Relaxed structures from a DFT study of a regular Si-Si bond near the interface of Si4O5N2 on Si(001)

They can include metastable forms and reference structures, such as a clean host or a free molecule. Learned potentials proposed many of the starting structures, and made any amorphous part.

A periodic cell (H6N22O54Si154, charge -1, net moment 1 μB), relaxed in r2SCAN:
236
Lattice="11.5491 0 0 0 11.5491 0 -0.5436 -0.5228 28.8671" pbc="T T T"
O 10.887 7.272 0.155
O 0.4 11.324 0.281
O 3.296 11.344 0.324
Si 10.311 11.407 0.514
Si 9.216 3.786 0.584
O 5.225 6.021 0.613
Si 4.937 11.26 0.615
Si 2.231 3.568 0.721
Si 4.584 7.507 0.664
Si 9.449 7.433 1.008
Si 2.285 7.564 1.038
Si 1.838 11.359 1.132
Si 4.62 3.365 1.31
Si 9.614 1.776 1.834
O 5.569 8.106 1.815
Si 5.611 1.474 2.025
Si 9.553 9.568 1.971
Si 5.493 5.29 2.097
Si 1.83 5.513 2.072
Si 1.843 1.827 2.242
Si 9.391 5.491 2.219
Si 5.522 9.684 2.298
Si 1.836 9.421 2.383
Si 7.633 1.708 3.251
Si 11.386 1.819 3.437
Si 7.425 5.612 3.442
Si 11.416 5.557 3.427
Si 7.613 9.656 3.398
Si 3.773 1.743 3.522
Si 3.674 5.641 3.544
Si 11.351 9.443 3.52
Si 3.691 9.589 3.767
Si 7.516 3.64 4.734
Si 7.51 7.618 4.725
Si 7.596 -0.064 4.829
Si 11.354 7.489 4.824
Si 11.369 11.426 4.81
Si 3.726 3.691 4.856
Si 11.392 3.692 4.854
Si 3.692 7.557 4.929
Si 3.669 -0.049 5.039
Si 1.694 -0.113 6.248
Si 1.779 3.679 6.208
Si 5.645 3.667 6.2
Si 9.431 3.694 6.162
Si 1.726 7.549 6.214
Si 9.414 7.543 6.156
Si 5.651 7.569 6.205
Si 5.669 11.422 6.227
Si 9.484 11.428 6.212
Si 5.655 5.62 7.545
Si 9.427 5.625 7.54
Si 1.711 9.49 7.548
Si 9.449 9.477 7.537
Si 1.735 1.786 7.601
Si 5.636 1.768 7.589
Si 9.465 1.79 7.574
Si 1.757 5.62 7.568
Si 5.636 9.489 7.566
Si 3.688 1.753 8.915
Si 7.544 1.761 8.944
Si 3.706 5.632 8.912
Si 7.539 5.627 8.947
Si 11.366 5.628 8.92
Si 3.657 9.496 8.874
Si 7.546 9.49 8.932
Si 11.365 9.496 8.921
Si 11.379 1.782 8.955
Si -0.169 -0.151 10.322
Si 3.666 -0.166 10.284
Si 7.531 -0.154 10.329
Si -0.168 3.697 10.294
Si 3.691 3.676 10.258
Si 7.528 3.682 10.278
Si -0.163 7.585 10.272
Si 3.668 7.595 10.255
Si 7.538 7.576 10.288
Si 9.444 3.646 11.619
Si 1.778 3.659 11.635
Si 5.602 3.685 11.63
Si 9.473 7.603 11.63
Si 5.588 7.657 11.613
Si 1.771 -0.167 11.689
Si 5.569 -0.157 11.665
Si 9.462 -0.147 11.69
Si 1.755 7.559 11.656
Si 9.488 5.614 12.845
Si 5.541 5.694 12.851
Si 5.566 1.76 13.02
Si 1.762 5.587 12.963
Si 1.752 1.758 13.062
Si 9.446 1.766 13.062
Si 1.807 9.464 13.08
Si 5.62 9.524 13.111
Si 9.455 9.495 13.074
Si 7.521 5.775 14.043
Si -0.207 5.438 14.251
Si 3.697 5.672 14.314
Si -0.18 1.712 14.443
Si 7.482 1.727 14.386
Si 3.677 1.815 14.441
Si -0.149 9.422 14.403
Si 3.716 9.46 14.528
Si 7.561 9.625 14.515
Si 7.329 3.861 15.29
Si -0.123 7.364 15.53
Si 7.531 7.549 15.592
Si -0.186 -0.232 15.815
Si 3.735 -0.101 15.819
Si -0.261 3.614 15.839
Si 3.611 3.807 15.754
Si 3.733 7.475 15.876
Si 7.624 -0.015 16.061
Si 9.068 3.858 16.749
Si 5.622 4.447 16.802
Si 9.488 7.082 16.775
Si 5.779 6.8 16.946
Si 1.684 6.877 16.931
Si 1.747 0.174 17.029
H 1.734 1.673 17.053
Si 1.702 4.371 17.07
Si 5.581 -0.043 17.31
N 9.285 5.427 17.416
Si 9.679 -0.036 17.485
O 8.304 2.761 17.785
O 1.366 7.839 18.236
O 5.361 10.108 18.211
N 5.651 1.343 18.431
O 6.04 3.955 18.352
N 9.772 7.63 18.417
O 6.278 6.975 18.507
O 9.479 10.232 18.466
O 10.231 1.118 18.553
Si 6.901 2.6 18.609
O 1.977 3.708 18.558
Si 9.696 6.003 18.95
Si 1.837 -0.059 19.363
Si 9.383 8.931 19.421
O 11.126 5.436 19.466
N 3.555 -0.108 19.613
O 3.411 8.662 19.569
Si 4.423 9.936 19.552
Si 1.802 8.367 19.693
Si 4.537 1.316 19.789
Si 7.131 7.06 19.885
N 1.038 1.481 19.962
Si 1.916 3.033 20.035
N 7.793 8.664 20.009
Si 10.861 1.317 20.055
O 7.403 2.322 20.114
N 8.477 5.921 20.125
N 1.18 9.983 20.057
N 3.479 2.516 20.572
O 1.35 7.095 20.686
O 7.56 -0.299 20.795
Si 0.435 5.695 20.827
O 10.365 9.014 20.765
O 5.409 9.706 20.812
O 10.599 -0.017 20.923
O 10.147 2.492 20.926
H 6.134 6.835 20.932
O 1.315 4.287 20.981
Si 7.014 9.748 21.062
Si 7.046 1.184 21.235
Si -0.109 10.18 21.185
N 5.366 1.15 21.34
Si 8.999 5.648 21.736
N 10.735 5.865 22.033
H 2.9 0.502 22.079
Si 3.875 1.595 22.07
O 8.607 4.156 22.225
Si 9.243 2.675 22.288
O 7.989 1.647 22.464
O 8.08 6.708 22.548
O 7.318 9.285 22.597
O 0.534 10.342 22.671
O 5.62 7.462 23.346
Si 7.214 7.832 23.313
O 3.948 2.027 23.637
O 10.147 2.469 23.602
Si 10.943 6.149 23.727
H 1.145 4.622 23.77
O 10.793 7.735 24.078
Si 0.985 10.876 24.164
H 7.059 4.409 24.305
N 0.827 5.416 24.311
O 3.188 8.114 24.314
O 2.488 -0.073 24.358
O 9.612 5.538 24.447
O 0.017 0.538 24.597
Si 4.672 7.543 24.658
Si 3.573 1.017 24.903
N 7.822 7.776 24.911
Si 10.476 1.664 24.967
N 7.053 5.034 25.097
N 0.85 9.48 25.136
O 4.54 6.059 25.337
Si 8.36 6.115 25.305
O 4.897 0.22 25.386
Si 10.88 8.748 25.354
O 9.764 9.911 25.442
Si 2.158 8.476 25.54
O 9.192 0.919 25.621
N 5.351 8.62 25.809
O 11.045 2.737 26.016
Si 1.32 5.496 25.974
Si 7.032 8.839 26.034
N 7.248 10.559 26.028
O 3.053 1.939 26.115
Si 5.687 5.197 26.118
O 1.764 7.04 26.18
Si 8.878 11.01 26.263
O 2.477 4.439 26.376
Si 5.869 -0.13 26.658
N 5.13 3.685 26.725
O 10.858 7.902 26.724
O 2.921 9.331 26.663
N 8.839 6.162 26.93
Si 3.453 3.272 26.995
N -0.04 5.222 27.014
Si 4.418 9.053 27.177
Si 6.585 2.837 27.266
O 6.295 1.238 27.401
Si -0.468 3.587 27.397
O 6.271 6.058 27.373
Si 10.434 6.495 27.422
O 7.432 8.388 27.547
Si 7.6 6.802 27.945
N 5.062 10.479 27.872
O 9.204 11.007 27.851
O 9.667 3.524 28.176
O 4.35 7.821 28.194
O 0.606 2.884 28.349
H 1.211 7.283 28.551
N 3.193 3.001 28.659
O 7.17 3.274 28.751

A periodic cell (H6N22O54Si154, charge +1, net moment 1 μB), relaxed in r2SCAN:
236
Lattice="11.5491 0 0 0 11.5491 0 -0.5436 -0.5228 28.8671" pbc="T T T"
O 10.888 7.258 0.163
O 3.307 11.345 0.314
O 0.398 11.362 0.281
Si 10.302 11.406 0.489
Si 9.193 3.776 0.588
O 5.152 5.997 0.617
Si 4.562 7.512 0.637
Si 4.944 11.212 0.578
Si 2.168 3.586 0.685
Si 9.445 7.443 0.996
Si 2.264 7.596 1
Si 5.025 3.35 1.093
Si 1.845 11.362 1.103
Si 9.602 1.769 1.828
O 5.553 8.061 1.813
Si 5.647 1.419 2.024
Si 1.79 5.554 2.041
Si 9.558 9.574 1.952
Si 5.462 5.341 2.13
Si 1.847 1.837 2.224
Si 9.364 5.501 2.201
Si 5.537 9.649 2.274
Si 1.819 9.435 2.363
Si 7.652 1.724 3.291
Si 11.38 1.864 3.429
Si 11.386 5.563 3.421
Si 7.623 9.656 3.379
Si 3.772 1.811 3.533
Si 7.419 5.615 3.454
Si 11.344 9.462 3.506
Si 3.614 5.621 3.556
Si 3.693 9.588 3.718
Si 7.507 7.63 4.718
Si 7.604 -0.072 4.825
Si 7.509 3.655 4.756
Si 11.355 7.508 4.806
Si 11.383 11.452 4.782
Si 3.722 3.717 4.914
Si 11.389 3.716 4.862
Si 3.695 7.569 4.905
Si 3.698 -0.046 4.984
Si 9.418 7.547 6.144
Si 1.715 -0.072 6.212
Si 5.677 -0.102 6.215
Si 9.5 -0.098 6.196
Si 1.76 3.697 6.233
Si 5.656 3.686 6.229
Si 9.432 3.71 6.175
Si 1.727 7.556 6.195
Si 5.649 7.576 6.195
Si 9.428 5.643 7.546
Si 1.735 9.513 7.517
Si 9.458 9.493 7.516
Si 1.738 1.797 7.608
Si 5.635 1.779 7.599
Si 9.464 1.8 7.576
Si 1.759 5.644 7.577
Si 5.657 5.644 7.56
Si 5.625 9.503 7.554
Si 3.688 1.765 8.925
Si 7.546 1.771 8.948
Si 3.706 5.647 8.921
Si 11.367 5.644 8.926
Si 3.659 9.511 8.873
Si 7.548 9.509 8.911
Si 11.379 9.514 8.895
Si 11.378 1.79 8.957
Si 7.543 5.644 8.954
Si 3.667 -0.155 10.288
Si -0.165 -0.145 10.316
Si 7.532 -0.146 10.326
Si -0.164 3.707 10.294
Si 3.693 3.689 10.264
Si 7.529 3.695 10.28
Si -0.155 7.607 10.263
Si 3.67 7.61 10.257
Si 7.539 7.599 10.281
Si 1.779 3.669 11.638
Si 5.605 3.696 11.633
Si 9.447 3.655 11.618
Si 9.477 7.624 11.622
Si 5.592 7.672 11.614
Si 1.771 -0.16 11.692
Si 5.572 -0.149 11.667
Si 9.465 -0.143 11.686
Si 1.757 7.572 11.658
Si 9.491 5.628 12.838
Si 5.543 5.706 12.852
Si 5.568 1.769 13.022
Si 1.761 5.598 12.964
Si 1.752 1.766 13.063
Si 9.45 1.772 13.059
Si 1.809 9.473 13.085
Si 5.621 9.534 13.117
Si 9.456 9.505 13.078
Si 7.525 5.784 14.042
Si -0.209 5.445 14.251
Si 3.698 5.682 14.313
Si -0.178 1.716 14.445
Si 7.485 1.732 14.386
Si 3.678 1.82 14.442
Si -0.147 9.428 14.405
Si 3.717 9.467 14.533
Si 7.562 9.633 14.519
Si 7.333 3.866 15.288
Si -0.122 7.369 15.531
Si 7.532 7.555 15.593
Si -0.184 -0.229 15.816
Si 3.736 -0.093 15.823
Si -0.262 3.618 15.84
Si 3.613 3.814 15.752
Si 3.734 7.48 15.879
Si 7.622 -0.008 16.064
Si 9.067 3.857 16.755
Si 5.626 4.448 16.803
Si 9.488 7.084 16.777
Si 5.78 6.802 16.947
Si 1.684 6.879 16.935
Si 1.747 0.178 17.033
H 1.731 1.676 17.049
Si 1.704 4.372 17.074
Si 5.578 -0.039 17.321
N 9.289 5.428 17.413
Si 9.679 -0.037 17.485
O 8.302 2.76 17.789
O 1.361 7.835 18.24
O 5.356 10.109 18.213
N 5.649 1.341 18.447
O 6.041 3.954 18.351
N 9.771 7.631 18.416
O 10.236 1.116 18.547
O 6.279 6.973 18.507
O 9.471 10.233 18.465
Si 6.9 2.599 18.619
O 1.98 3.707 18.559
Si 9.7 6.004 18.949
Si 1.839 -0.059 19.368
Si 9.381 8.932 19.422
O 11.128 5.437 19.468
N 3.555 -0.109 19.626
O 3.408 8.659 19.568
Si 4.42 9.933 19.555
Si 1.8 8.366 19.696
Si 4.536 1.314 19.807
Si 7.132 7.056 19.884
N 1.04 1.481 19.962
Si 1.917 3.032 20.038
N 7.793 8.66 20.014
Si 10.863 1.316 20.05
O 7.399 2.318 20.125
N 8.482 5.919 20.125
N 1.178 9.983 20.059
N 3.477 2.516 20.587
O 1.346 7.096 20.693
O 7.552 -0.307 20.811
Si 0.44 5.691 20.826
O 10.361 9.014 20.767
O 5.403 9.697 20.817
O 10.601 -0.013 20.927
O 10.145 2.493 20.914
H 6.14 6.827 20.935
O 1.32 4.286 20.985
Si 7.007 9.739 21.065
Si 7.042 1.178 21.246
Si -0.112 10.18 21.182
N 5.361 1.153 21.366
Si 9.005 5.631 21.729
N 10.741 5.842 22.044
H 2.896 0.507 22.105
Si 3.868 1.604 22.086
O 8.605 4.146 22.23
Si 9.242 2.665 22.273
O 7.992 1.638 22.472
O 8.089 6.676 22.567
O 7.3 9.261 22.603
O 0.529 10.336 22.677
O 5.621 7.407 23.35
Si 7.211 7.805 23.302
O 10.156 2.458 23.586
O 3.916 2.043 23.665
Si 10.946 6.107 23.735
H 1.219 4.641 23.756
O 10.795 7.693 24.1
Si 0.977 10.862 24.165
H 7.008 4.427 24.306
N 0.83 5.371 24.34
O 3.18 8.078 24.316
O 2.473 -0.073 24.393
O 9.618 5.5 24.474
O 0.005 0.516 24.618
Si 4.667 7.513 24.648
Si 3.557 1.02 24.917
Si 10.462 1.648 24.943
N 7.818 7.748 24.908
N 7.049 4.995 25.143
N 0.847 9.46 25.137
Si 8.359 6.091 25.305
O 4.892 0.224 25.381
O 4.53 6.039 25.366
Si 10.879 8.727 25.351
O 9.76 9.889 25.437
Si 2.15 8.453 25.536
O 9.173 0.911 25.606
N 5.351 8.604 25.788
O 11.017 2.723 26.008
Si 1.319 5.479 25.993
Si 7.033 8.822 26.013
N 7.247 10.542 26.011
O 3.066 1.917 26.182
Si 5.68 5.193 26.15
O 1.765 7.021 26.202
Si 8.877 10.998 26.237
O 2.47 4.431 26.484
Si 5.876 -0.142 26.628
O 10.853 7.901 26.74
O 2.918 9.311 26.662
N 5.123 3.675 26.783
N 8.829 6.148 26.94
Si 3.451 3.252 27.041
N -0.055 5.212 27.024
Si 4.421 9.041 27.145
Si 6.602 2.817 27.231
O 6.304 1.224 27.388
Si -0.5 3.581 27.366
O 6.261 6.035 27.419
Si 10.424 6.492 27.423
O 7.417 8.384 27.539
O 9.2 11.008 27.835
Si 7.595 6.806 27.942
N 5.067 10.468 27.85
O 9.663 3.488 28.194
O 4.37 7.826 28.189
O 0.62 2.874 28.296
H 1.194 7.296 28.512
N 3.229 2.966 28.775
O 7.127 3.245 28.761

A periodic cell (H6N22O54Si154), relaxed in r2SCAN:
236
Lattice="11.5491 0 0 0 11.5491 0 -0.5436 -0.5228 28.8671" pbc="T T T"
O 3.111 11.194 0.094
O 10.893 7.27 0.172
O 0.31 11.423 0.315
Si 4.749 11.458 0.282
Si 4.921 2.25 0.396
Si 9.172 3.788 0.546
Si 10.216 11.424 0.502
Si 2.152 3.521 0.705
Si 4.684 7.446 0.689
O 5.267 5.914 0.887
Si 2.36 7.547 1.042
Si 9.442 7.451 1.002
Si 1.782 11.33 1.066
O 5.66 8.323 1.651
Si 9.569 1.828 1.844
Si 9.517 9.598 1.962
Si 1.843 5.52 2.077
Si 9.358 5.511 2.207
Si 5.508 9.901 2.167
Si 1.889 1.803 2.266
Si 1.805 9.422 2.345
Si 5.507 5.197 2.387
Si 5.586 2.783 2.499
Si 11.384 1.893 3.421
Si 7.644 1.982 3.368
Si 11.399 5.588 3.417
Si 7.57 9.8 3.363
Si 11.33 9.492 3.5
Si 7.474 5.732 3.556
Si 3.72 1.997 3.707
Si 3.603 5.663 3.658
Si 3.7 9.681 3.664
Si 7.513 7.774 4.738
Si 11.373 -0.057 4.779
Si 7.567 0.081 4.802
Si 11.349 7.546 4.808
Si 7.589 3.812 4.907
Si 11.385 3.756 4.88
Si 3.698 7.671 4.899
Si 3.717 0.035 4.979
Si 3.613 3.838 5.105
Si 1.718 -0.011 6.201
Si 5.674 -0.033 6.232
Si 9.477 -0.01 6.181
Si 1.726 7.64 6.197
Si 9.422 7.643 6.163
Si 5.646 7.655 6.204
Si 5.646 3.77 6.281
Si 9.485 3.806 6.277
Si 1.674 3.796 6.358
Si 1.723 9.588 7.524
Si 9.456 9.586 7.524
Si 1.719 1.84 7.637
Si 5.631 1.843 7.622
Si 9.476 1.858 7.609
Si 5.648 5.73 7.589
Si 1.723 5.76 7.635
Si 9.446 5.753 7.597
Si 5.628 9.573 7.569
Si 3.68 1.82 8.939
Si 3.694 5.719 8.944
Si 3.654 9.572 8.877
Si 7.549 9.567 8.924
Si 11.374 9.593 8.91
Si 7.545 1.823 8.965
Si 11.376 1.832 8.998
Si 7.539 5.713 8.975
Si 11.356 5.754 8.991
Si 3.663 -0.103 10.299
Si 7.531 -0.095 10.341
Si 3.685 3.747 10.271
Si -0.166 3.772 10.306
Si 7.527 3.751 10.287
Si -0.166 7.703 10.307
Si 3.663 7.678 10.273
Si 7.538 7.661 10.3
Si -0.166 -0.093 10.354
Si 1.776 3.719 11.65
Si 5.6 3.743 11.637
Si 9.443 3.704 11.625
Si 5.587 7.725 11.623
Si 9.465 7.683 11.649
Si 1.777 -0.116 11.711
Si 5.568 -0.107 11.675
Si 9.457 -0.1 11.707
Si 1.756 7.634 11.678
Si 9.486 5.675 12.844
Si 5.539 5.752 12.853
Si 5.566 1.81 13.023
Si 1.761 5.647 12.971
Si 1.754 1.81 13.071
Si 9.446 1.818 13.065
Si 1.813 9.52 13.106
Si 5.618 9.577 13.127
Si 9.448 9.551 13.1
Si 7.518 5.818 14.046
Si -0.211 5.481 14.249
Si 3.7 5.715 14.319
Si -0.18 1.744 14.445
Si 7.482 1.763 14.386
Si 3.681 1.852 14.446
Si -0.149 9.463 14.411
Si 3.719 9.496 14.544
Si 7.556 9.663 14.53
Si 7.327 3.895 15.286
Si -0.124 7.402 15.529
Si 7.524 7.583 15.6
Si -0.19 -0.201 15.82
Si 3.736 -0.067 15.822
Si -0.259 3.646 15.828
Si 3.62 3.842 15.754
Si 3.735 7.507 15.889
Si 7.623 0.016 16.058
Si 9.073 3.877 16.736
Si 5.632 4.462 16.816
Si 9.486 7.107 16.768
Si 1.68 6.896 16.927
Si 1.746 0.196 17.027
Si 5.778 6.815 16.952
H 1.731 1.694 17.059
Si 1.703 4.392 17.061
Si 5.585 -0.033 17.303
N 9.301 5.446 17.39
Si 9.67 -0.028 17.488
O 8.318 2.777 17.773
O 1.348 7.84 18.236
O 5.375 10.113 18.199
N 5.659 1.352 18.416
O 6.061 3.956 18.36
N 9.77 7.64 18.412
O 10.234 1.12 18.549
O 1.974 3.712 18.54
O 6.279 6.974 18.51
O 9.442 10.239 18.465
Si 6.921 2.596 18.606
Si 9.714 6.007 18.93
Si 1.847 -0.061 19.356
O 11.146 5.444 19.444
Si 9.368 8.933 19.419
O 3.411 8.659 19.535
Si 4.428 9.93 19.533
N 3.566 -0.11 19.593
Si 1.804 8.365 19.687
Si 4.548 1.316 19.769
Si 7.142 7.027 19.883
Si 10.874 1.311 20.047
N 1.049 1.478 19.95
Si 1.924 3.031 20.014
N 7.792 8.633 20.026
N 1.188 9.982 20.05
O 7.439 2.264 20.096
N 8.491 5.882 20.095
N 3.488 2.516 20.544
O 1.355 7.093 20.685
O 7.554 -0.353 20.849
Si 0.449 5.685 20.813
O 10.362 9.008 20.75
O 5.394 9.681 20.804
O 10.608 -0.023 20.912
O 10.168 2.481 20.925
H 6.149 6.78 20.928
O 1.331 4.281 20.964
Si 6.993 9.696 21.087
Si 7.055 1.149 21.236
Si -0.111 10.168 21.167
N 5.372 1.152 21.324
Si 9.016 5.586 21.699
H 2.901 0.495 22.037
Si 3.871 1.592 22.036
N 10.743 5.813 22.019
O 8.618 4.107 22.215
Si 9.262 2.631 22.287
O 8.002 1.613 22.463
O 8.107 6.637 22.519
O 7.249 9.183 22.617
O 0.513 10.299 22.66
O 5.633 7.248 23.331
Si 7.203 7.71 23.294
O 3.906 2.022 23.606
O 10.177 2.407 23.596
Si 10.931 6.055 23.72
H 1.148 4.53 23.755
O 10.793 7.631 24.106
Si 0.999 10.804 24.144
O 2.511 -0.157 24.295
N 0.808 5.309 24.305
O 3.204 7.908 24.287
H 7.052 4.271 24.376
O 9.611 5.426 24.448
O 0.06 0.477 24.622
Si 4.69 7.344 24.644
Si 3.57 0.955 24.83
N 7.827 7.632 24.888
Si 10.496 1.592 24.957
N 0.885 9.386 25.091
N 7.104 4.827 25.219
O 4.924 0.184 25.26
Si 8.365 5.986 25.323
Si 10.911 8.674 25.349
O 4.591 5.882 25.381
O 9.805 9.841 25.438
Si 2.177 8.354 25.487
O 9.208 0.838 25.583
N 5.367 8.471 25.745
N 7.275 10.421 25.916
O 11.044 2.665 26.032
Si 1.275 5.418 25.962
Si 7.04 8.712 25.977
O 3.022 1.825 26.077
Si 5.719 5.021 26.207
O 1.744 6.947 26.167
Si 8.879 10.933 26.218
O 2.398 4.34 26.416
Si 5.93 -0.208 26.485
O 2.954 9.198 26.604
O 10.884 7.872 26.748
N 5.045 3.557 26.817
N 8.845 6.125 26.945
Si 3.349 3.157 26.979
N -0.077 5.178 27.013
O 6.587 1.175 27.055
Si 4.45 8.914 27.109
Si 11.007 3.559 27.378
Si 10.431 6.475 27.437
O 6.281 5.893 27.473
O 7.374 8.302 27.52
N 5.05 10.419 27.701
Si 5.983 2.481 27.842
O 9.136 10.956 27.83
Si 7.592 6.734 27.953
O 9.579 3.522 28.117
O 4.355 7.66 28.126
O 0.455 2.877 28.437
H 1.298 7.213 28.541
N 3.061 2.748 28.653
O 7.153 3.226 28.692

A periodic cell (H6N22O54Si154), relaxed in r2SCAN:
236
Lattice="11.5491 0 0 0 11.5491 0 -0.5436 -0.5228 28.8671" pbc="T T T"
Si 4.632 0.046 0.08
O 10.897 7.257 0.163
O 0.258 11.474 0.28
Si 4.941 2.306 0.443
Si 10.172 11.444 0.492
Si 9.194 3.788 0.56
Si 2.168 3.57 0.73
O 5.128 5.897 0.719
Si 4.62 7.503 0.682
Si 2.301 7.623 0.939
Si 9.452 7.47 0.992
Si 1.744 11.393 0.991
Si 9.543 1.82 1.866
Si 9.507 9.613 1.944
Si 1.854 5.59 2.034
O 5.424 7.745 2.128
Si 9.409 5.526 2.186
Si 5.464 10.712 2.202
Si 1.875 1.818 2.263
Si 1.809 9.485 2.278
Si 5.531 6.06 2.352
Si 5.568 1.563 2.573
Si 7.485 9.789 3.236
Si 11.375 1.89 3.42
Si 11.432 5.616 3.406
Si 7.69 1.896 3.46
Si 7.528 5.692 3.523
Si 11.338 9.517 3.469
Si 3.61 5.678 3.621
Si 3.727 9.747 3.577
Si 3.632 1.88 3.796
Si 7.492 7.777 4.684
Si 11.358 -0.062 4.788
Si 7.598 -0.022 4.828
Si 11.353 7.574 4.787
Si 3.692 7.715 4.847
Si 7.55 3.784 4.875
Si 11.392 3.767 4.854
Si 3.657 3.831 5.032
Si 3.605 -0.042 5.073
Si 9.409 7.656 6.126
Si 5.65 -0.059 6.213
Si 9.482 -0.061 6.211
Si 9.471 3.805 6.232
Si 1.729 7.664 6.175
Si 5.632 7.658 6.169
Si 1.644 -0.05 6.28
Si 1.706 3.791 6.304
Si 5.64 3.766 6.273
Si 9.461 9.553 7.548
Si 5.621 1.826 7.6
Si 1.71 1.854 7.631
Si 9.464 1.856 7.582
Si 5.639 5.735 7.565
Si 1.732 5.756 7.592
Si 9.433 5.752 7.558
Si 1.688 9.557 7.572
Si 5.619 9.561 7.561
Si 3.674 1.816 8.927
Si 7.536 1.821 8.945
Si 3.689 5.718 8.926
Si 3.647 9.561 8.879
Si 7.538 9.556 8.922
Si 11.36 1.844 8.984
Si 7.534 5.715 8.951
Si 11.355 5.748 8.953
Si 11.355 9.557 8.952
Si -0.176 -0.089 10.344
Si 3.657 -0.105 10.291
Si 7.525 -0.095 10.328
Si 3.68 3.746 10.258
Si -0.179 3.779 10.293
Si 7.518 3.751 10.268
Si -0.173 7.667 10.322
Si 3.657 7.669 10.272
Si 7.531 7.652 10.296
Si 1.768 3.719 11.636
Si 5.595 3.743 11.626
Si 9.431 3.707 11.614
Si 5.582 7.717 11.621
Si 1.769 -0.116 11.702
Si 5.564 -0.107 11.667
Si 9.449 -0.098 11.699
Si 1.754 7.621 11.682
Si 9.453 7.667 11.653
Si 5.535 5.747 12.852
Si 9.471 5.666 12.851
Si 5.562 1.811 13.015
Si 1.757 5.638 12.973
Si 1.747 1.811 13.063
Si 9.439 1.82 13.058
Si 1.807 9.519 13.099
Si 9.443 9.55 13.091
Si 5.614 9.576 13.119
Si 7.508 5.812 14.054
Si -0.219 5.478 14.247
Si 3.697 5.71 14.319
Si -0.186 1.746 14.439
Si 7.477 1.764 14.383
Si 3.676 1.855 14.44
Si -0.155 9.464 14.407
Si 3.715 9.498 14.538
Si 7.552 9.662 14.525
Si 7.319 3.891 15.293
Si -0.13 7.403 15.525
Si 7.52 7.584 15.6
Si -0.192 -0.199 15.818
Si 3.735 -0.063 15.818
Si -0.266 3.646 15.826
Si 3.616 3.841 15.755
Si 3.732 7.508 15.884
Si 7.622 0.016 16.057
Si 9.068 3.878 16.74
Si 5.625 4.463 16.822
Si 9.483 7.11 16.77
Si 1.676 6.9 16.922
Si 1.745 0.195 17.026
Si 5.774 6.817 16.954
H 1.73 1.693 17.06
Si 1.696 4.395 17.055
Si 5.585 -0.027 17.303
N 9.296 5.449 17.391
Si 9.671 -0.029 17.492
O 8.318 2.781 17.784
O 1.347 7.846 18.232
O 5.373 10.116 18.195
N 5.663 1.352 18.426
O 6.055 3.959 18.366
N 9.771 7.642 18.414
O 1.963 3.717 18.534
O 6.278 6.985 18.511
O 9.449 10.238 18.469
O 10.231 1.111 18.564
Si 6.919 2.602 18.616
Si 9.711 6.009 18.93
Si 1.848 -0.059 19.357
O 11.142 5.446 19.443
Si 9.377 8.935 19.426
O 3.413 8.661 19.532
Si 4.428 9.933 19.53
N 3.567 -0.106 19.597
Si 1.807 8.367 19.684
Si 4.547 1.32 19.777
N 1.049 1.479 19.949
Si 7.141 7.038 19.884
Si 1.917 3.035 20.008
N 7.797 8.643 20.029
Si 10.876 1.305 20.058
O 7.43 2.281 20.111
N 8.487 5.889 20.095
N 1.192 9.984 20.055
N 3.482 2.525 20.535
O 1.358 7.094 20.679
Si 0.448 5.69 20.809
O 10.371 9.013 20.76
O 5.396 9.687 20.8
O 7.546 -0.335 20.852
O 10.628 -0.02 20.945
O 10.166 2.48 20.926
H 6.147 6.796 20.929
O 1.324 4.282 20.961
Si 6.994 9.709 21.084
Si -0.094 10.165 21.187
N 5.363 1.171 21.342
Si 7.048 1.165 21.25
Si 9.015 5.596 21.698
H 2.898 0.509 22.045
Si 3.852 1.623 22.036
N 10.741 5.83 22.014
O 8.625 4.116 22.218
Si 9.266 2.639 22.29
O 8.004 1.624 22.474
O 8.101 6.645 22.515
O 7.249 9.197 22.614
O 0.546 10.274 22.682
Si 7.209 7.725 23.291
O 5.637 7.267 23.352
O 3.837 2.096 23.596
O 10.195 2.421 23.592
Si 10.938 6.065 23.714
H 1.039 4.431 23.761
O 10.851 7.643 24.115
Si 1.035 10.803 24.162
O 2.542 -0.141 24.332
N 0.795 5.263 24.282
O 3.227 7.955 24.317
H 7.037 4.293 24.378
O 9.608 5.454 24.44
O 0.081 0.478 24.603
Si 4.702 7.362 24.668
Si 3.585 1.012 24.824
Si 10.523 1.596 24.945
N 7.847 7.659 24.878
O 4.997 0.291 25.146
N 0.927 9.404 25.146
N 7.092 4.861 25.213
Si 8.364 6.006 25.318
O 4.574 5.902 25.402
Si 10.942 8.682 25.367
Si 2.192 8.328 25.527
O 9.832 9.849 25.455
O 9.229 0.849 25.565
N 5.396 8.464 25.784
Si 1.259 5.374 25.937
N 7.284 10.46 25.874
O -0.467 2.65 26.031
Si 7.072 8.748 25.964
O 3.075 1.827 26.126
O 1.708 6.904 26.114
Si 5.718 5.049 26.22
Si 8.89 10.952 26.206
Si 5.95 -0.124 26.405
O 2.394 4.322 26.415
N 5.058 3.592 26.849
O 10.889 7.864 26.754
O 2.972 8.998 26.755
N 8.843 6.124 26.942
O 6.589 1.238 27.045
Si 3.369 3.18 27.021
N -0.083 5.156 27.006
Si 4.523 8.956 27.15
Si 11.029 3.534 27.385
Si 10.434 6.459 27.428
O 6.275 5.967 27.453
O 7.45 8.353 27.499
N 5 10.541 27.567
O 9.09 10.99 27.822
Si 6.004 2.526 27.878
Si 7.602 6.776 27.94
O 9.606 3.467 28.125
O 0.499 2.873 28.436
O 4.679 7.958 28.424
H 1.21 7.265 28.452
N 3.096 2.827 28.714
O 7.179 3.281 28.704
O 2.457 10.789 28.793
